Relaxed point defects in GaSi15Ni8 (F-43m)

Each is one defect in a periodic cell, named by the atoms that it adds and removes. Nearby atoms may have rearranged, and its site needn't be the most stable one. Unless it was free, the lattice is the bulk crystal's, which may come from another functional.

One interstitial H atom (Ga2HNi16Si30), relaxed in r2SCAN with the lattice free:
49
Lattice="-5.316 0.0029 5.4054 5.3154 0.0031 5.4048 0.0004 10.9846 0.006" pbc="T T T"
Si 0.02 2.785 0.077
Ga 0.039 10.87 0.109
Ni 1.313 6.842 1.34
Ni 1.368 1.38 1.416
Ni -1.345 4.115 1.385
Si -0.003 2.724 2.722
Si 0.012 5.464 2.714
Si 2.642 5.47 2.692
Si 0 8.222 2.7
Si -0.012 10.962 2.729
Ni 1.383 4.046 4.026
Ni -1.339 6.871 4.019
Ni 1.35 9.597 4.05
Ni -1.354 1.351 4.055
Ni 3.965 6.839 4.051
Si -2.677 2.729 5.4
Si -0.016 2.74 5.386
Si 2.692 2.721 5.398
Si -2.668 5.488 5.385
Ga 0.01 5.464 5.391
Si 2.646 5.47 5.412
Si 5.295 5.481 5.41
Si -2.665 8.198 5.386
Si 0.009 8.207 5.395
Si 2.645 8.209 5.418
Si 5.29 8.205 5.405
Si -2.675 10.953 5.401
Si -0.003 10.959 5.382
Si 2.686 10.967 5.399
Ni 1.327 1.356 6.721
Ni -1.392 4.099 6.745
Ni -1.342 9.571 6.722
Ni 1.347 6.867 6.787
Ni 3.928 9.551 6.81
Si 0.004 2.812 8.02
Si 0.028 10.886 8.029
Si -2.621 2.724 8.11
Si 2.639 2.731 8.113
Si -0.023 5.484 8.087
Si 2.647 5.49 8.118
Si -2.669 8.211 8.092
Si -0.016 8.196 8.099
Si 2.648 8.198 8.114
Si -2.62 10.971 8.118
Si 2.64 10.955 8.118
Ni -1.247 1.391 9.43
Ni 1.333 9.531 9.424
H 0.225 1.196 9.458
Ni 1.296 4.117 9.454
